Relaxed structures: I-42m Ag2ZnSnS4(001) on Fm-3m ThO2(110)

3 cells of Ag2ZnSnS4(001) on 4 of ThO2(110), with [1-10] along [1-10]; the film is strained by +2.5% and −3.3% in the plane and +0.4% along its normal. The learned potential PET-MAD placed the film on the substrate, for up to three pairs of terminations. DFT then relaxed up to 6 Å on each side of the interface, with the rest of the substrate held and the rest of the film rigid, and the same atoms of each slab alone.

The interface (24 Ag, 80 O, 48 S, 12 Sn, 40 Th and 12 Zn atoms), relaxed in r2SCAN+rVV10:
216
Lattice="-7.9049 0 0 -3.9524 -11.1792 0 0 0 56" pbc="T T F"
O -7.904 -9.707 6.916
O -3.952 -9.707 6.916
O -7.905 -7.075 6.919
O -3.952 -7.075 6.919
O -7.904 -4.118 6.916
O -3.952 -4.118 6.916
O -7.905 -1.486 6.919
O -3.952 -1.486 6.919
Th -9.876 -8.39 7.022
Th -5.923 -8.39 7.022
Th -5.923 -2.801 7.022
Th -1.971 -2.801 7.022
Th -7.903 -5.594 8.693
Th -3.951 -5.594 8.693
Th -7.903 -0.004 8.693
Th -3.951 -0.004 8.693
O -9.879 -9.768 8.818
O -5.926 -9.768 8.818
O -9.881 -7.011 8.819
O -5.928 -7.011 8.819
O -5.926 -4.179 8.818
O -1.974 -4.179 8.818
O -5.928 -1.421 8.819
O -1.976 -1.421 8.819
O -7.906 -9.784 10.793
O -3.954 -9.784 10.793
Th -9.879 -8.386 10.812
Th -5.927 -8.386 10.812
O -7.906 -6.992 10.791
O -3.953 -6.992 10.791
O -7.906 -4.194 10.793
O -3.954 -4.194 10.793
Th -5.927 -2.796 10.812
Th -1.975 -2.796 10.812
O -7.906 -1.402 10.791
O -3.953 -1.402 10.791
O -9.881 -9.782 12.762
O -5.929 -9.782 12.762
O -9.881 -6.987 12.762
O -5.929 -6.987 12.762
Th -7.905 -5.59 12.762
Th -3.952 -5.59 12.762
O -5.929 -4.192 12.762
O -1.976 -4.192 12.762
O -5.929 -1.397 12.762
O -1.976 -1.397 12.762
Th -3.952 0 12.762
Th 0 0 12.762
O -7.905 -9.782 14.738
O -3.952 -9.782 14.738
Th -9.881 -8.384 14.738
Th -5.929 -8.384 14.738
O -7.905 -6.987 14.738
O -3.952 -6.987 14.738
O -7.905 -4.192 14.738
O -3.952 -4.192 14.738
Th -5.929 -2.795 14.738
Th -1.976 -2.795 14.738
O -7.905 -1.397 14.738
O -3.952 -1.397 14.738
O -9.881 -9.782 16.714
O -5.929 -9.782 16.714
O -9.881 -6.987 16.714
O -5.929 -6.987 16.714
Th -7.905 -5.59 16.714
Th -3.952 -5.59 16.714
O -5.929 -4.192 16.714
O -1.976 -4.192 16.714
O -5.929 -1.397 16.714
O -1.976 -1.397 16.714
Th -3.952 0 16.714
Th 0 0 16.714
O -7.905 -9.782 18.691
O -3.952 -9.782 18.691
Th -9.881 -8.384 18.691
Th -5.929 -8.384 18.691
O -7.905 -6.987 18.691
O -3.952 -6.987 18.691
O -7.905 -4.192 18.691
O -3.952 -4.192 18.691
Th -5.929 -2.795 18.691
Th -1.976 -2.795 18.691
O -7.905 -1.397 18.691
O -3.952 -1.397 18.691
Th -7.907 -11.174 20.646
Th -3.95 -11.174 20.646
Th -7.907 -5.596 20.642
Th -3.948 -5.596 20.643
O -9.881 -9.787 20.668
O -5.929 -9.783 20.657
O -9.88 -6.985 20.665
O -5.928 -6.99 20.661
O -5.928 -4.195 20.666
O -1.976 -4.19 20.658
O -5.929 -1.399 20.662
O -1.976 -1.394 20.67
O -7.885 -9.783 22.644
O -3.974 -9.79 22.643
O -7.892 -6.975 22.636
O -3.962 -6.981 22.637
O -7.914 -4.208 22.638
O -3.94 -4.21 22.639
Th -9.881 -8.385 22.72
Th -5.927 -8.382 22.684
Th -5.925 -2.807 22.677
Th -1.978 -2.793 22.676
O -7.893 -1.384 22.655
O -3.964 -1.381 22.653
Th -11.841 -11.177 24.513
Th -7.922 -11.167 24.516
O -9.886 -9.901 24.507
O -9.876 -6.877 24.497
O -5.928 -6.906 24.541
Th -7.919 -5.594 24.493
Th -3.931 -5.601 24.503
O -5.926 -4.279 24.501
O -1.974 -4.247 24.529
O -5.927 -9.853 24.598
O -5.928 -1.376 24.599
O -1.979 -1.342 24.565
Ag -5.914 -8.351 26.416
Ag -5.902 -2.814 26.407
Ag -1.977 -2.748 26.411
S -3.694 -8.085 27.414
S -8.134 -8.029 27.42
S -7.896 -4.328 27.48
S -3.936 -4.289 27.452
S -3.951 -0.678 27.498
S -7.917 -0.57 27.524
Sn -7.922 -9.901 28.911
Zn -3.94 -9.87 28.895
Zn -7.905 -6.244 28.879
Sn -3.933 -6.239 28.921
Zn -3.945 -2.475 28.948
Sn -7.899 -2.445 29
S -9.925 -9.934 30.304
S -5.884 -9.899 30.262
S -9.823 -6.177 30.288
S -5.973 -6.21 30.252
S -5.865 -2.481 30.323
S -2.025 -2.476 30.327
Ag -9.871 -8.058 32.015
Ag -5.915 -8.064 32.031
Ag -5.919 -4.332 32.015
Ag -1.963 -4.338 32.031
Ag -5.915 -0.611 32.031
Ag -1.967 -0.605 32.015
S -7.902 -8.114 33.583
S -3.937 -8.014 33.584
S -3.949 -4.388 33.583
S -7.889 -4.287 33.584
S -7.902 -0.661 33.583
S -3.937 -0.561 33.584
Zn -7.897 -9.927 35.032
Sn -3.947 -9.927 35.047
Sn -7.899 -6.201 35.047
Zn -3.944 -6.2 35.032
Zn -7.897 -2.474 35.032
Sn -3.947 -2.474 35.047
S -9.822 -9.917 36.392
S -5.974 -9.93 36.396
S -9.926 -6.203 36.396
S -5.869 -6.191 36.392
S -5.974 -2.477 36.396
S -1.917 -2.464 36.392
Ag -9.868 -8.064 38.13
Ag -5.919 -8.058 38.114
Ag -5.915 -4.338 38.13
Ag -1.967 -4.332 38.114
Ag -5.919 -0.605 38.114
Ag -1.963 -0.611 38.13
S -3.949 -8.114 39.682
S -7.889 -8.014 39.683
S -7.902 -4.388 39.682
S -3.937 -4.287 39.683
S -3.949 -0.661 39.682
S -7.889 -0.561 39.683
Sn -7.899 -9.927 41.146
Zn -3.945 -9.927 41.13
Zn -7.897 -6.2 41.13
Sn -3.947 -6.201 41.146
Sn -7.899 -2.474 41.146
Zn -3.944 -2.474 41.13
S -9.926 -9.93 42.495
S -5.869 -9.917 42.491
S -9.822 -6.191 42.491
S -5.974 -6.203 42.495
S -5.869 -2.464 42.491
S -2.021 -2.477 42.495
Ag -9.871 -8.058 44.213
Ag -5.915 -8.064 44.229
Ag -5.919 -4.332 44.213
Ag -1.963 -4.338 44.229
Ag -5.915 -0.611 44.229
Ag -1.967 -0.605 44.213
S -7.924 -8.122 45.782
S -3.912 -7.971 45.782
S -3.971 -4.396 45.782
S -7.865 -4.244 45.782
S -7.924 -0.669 45.782
S -3.912 -0.518 45.782
Sn -3.946 -9.91 47.218
Sn -7.898 -6.183 47.218
Sn -3.946 -2.457 47.218
Zn -7.897 -9.909 47.284
Zn -3.945 -6.183 47.284
Zn -7.897 -2.457 47.284
S -9.861 -10.27 48.622
S -5.935 -9.538 48.623
S -5.908 -6.544 48.622
S -9.887 -5.811 48.623
S -1.956 -2.818 48.622
S -5.935 -2.085 48.623
Ag -9.885 -8.042 49.106
Ag -5.932 -4.316 49.106
Ag -1.98 -0.589 49.106

The strained slab of I-42m Ag2ZnSnS4(001) alone (24 Ag, 48 S, 12 Sn and 12 Zn atoms), relaxed in r2SCAN+rVV10:
96
Lattice="-7.9049 0 0 -3.9524 -11.1792 0 0 0 35.84" pbc="T T F"
Ag -5.918 -8.099 6.945
Ag -5.836 -4.415 6.913
Ag -2.042 -0.598 6.919
S -3.611 -8.148 7.265
S -8.222 -8.047 7.268
S -8.137 -4.41 7.263
S -3.537 -4.322 7.263
S -4.342 -0.684 7.264
S -7.646 -0.602 7.262
Zn -4.009 -9.961 8.718
Zn -7.822 -6.232 8.72
Zn -3.931 -2.503 8.709
Sn -8.097 -9.958 8.761
Sn -3.741 -6.233 8.757
Sn -7.889 -2.505 8.755
S -6.001 -9.94 10.052
S -5.831 -6.24 10.054
S -5.862 -2.532 10.111
S -2.009 -2.468 10.113
S -10.057 -9.963 10.181
S -9.686 -6.217 10.175
Ag -9.871 -8.087 11.836
Ag -5.919 -4.361 11.836
Ag -1.966 -0.634 11.836
Ag -5.915 -8.093 11.852
Ag -1.963 -4.367 11.852
Ag -5.915 -0.64 11.852
S -7.901 -8.143 13.404
S -3.937 -8.043 13.405
S -3.949 -4.417 13.404
S -7.889 -4.317 13.405
S -7.901 -0.691 13.404
S -3.937 -0.59 13.405
Zn -7.897 -9.956 14.852
Sn -3.947 -9.956 14.868
Sn -7.899 -6.23 14.868
Zn -3.944 -6.23 14.852
Zn -7.897 -2.503 14.852
Sn -3.947 -2.503 14.868
S -5.974 -9.959 16.217
S -9.822 -9.946 16.213
S -9.926 -6.233 16.217
S -5.869 -6.22 16.213
S -5.974 -2.506 16.217
S -1.917 -2.493 16.213
Ag -5.919 -8.087 17.935
Ag -1.966 -4.361 17.935
Ag -5.919 -0.634 17.935
Ag -9.867 -8.093 17.951
Ag -5.915 -4.367 17.951
Ag -1.963 -0.64 17.951
S -3.949 -8.143 19.503
S -7.889 -8.043 19.504
S -7.901 -4.417 19.503
S -3.937 -4.317 19.504
S -3.949 -0.691 19.503
S -7.889 -0.59 19.504
Sn -7.899 -9.956 20.967
Zn -3.944 -9.956 20.951
Zn -7.897 -6.23 20.951
Sn -3.947 -6.23 20.967
Sn -7.899 -2.503 20.967
Zn -3.944 -2.503 20.951
S -9.926 -9.959 22.316
S -5.869 -9.946 22.312
S -9.822 -6.22 22.312
S -5.974 -6.233 22.316
S -5.869 -2.493 22.312
S -2.021 -2.506 22.316
Ag -9.871 -8.087 24.034
Ag -5.915 -8.093 24.05
Ag -5.919 -4.361 24.034
Ag -1.963 -4.367 24.05
Ag -5.915 -0.64 24.05
Ag -1.966 -0.634 24.034
S -7.924 -8.151 25.602
S -3.912 -8 25.603
S -3.971 -4.425 25.602
S -7.865 -4.273 25.603
S -7.924 -0.698 25.602
S -3.912 -0.547 25.603
Sn -3.946 -9.939 27.039
Sn -7.898 -6.213 27.039
Sn -3.946 -2.486 27.039
Zn -7.897 -9.939 27.105
Zn -3.944 -6.212 27.105
Zn -7.897 -2.486 27.105
S -9.861 -10.3 28.443
S -5.935 -9.567 28.444
S -5.908 -6.573 28.443
S -9.887 -5.841 28.444
S -1.956 -2.847 28.443
S -5.935 -2.114 28.444
Ag -9.884 -8.071 28.927
Ag -5.932 -4.345 28.927
Ag -1.979 -0.618 28.927
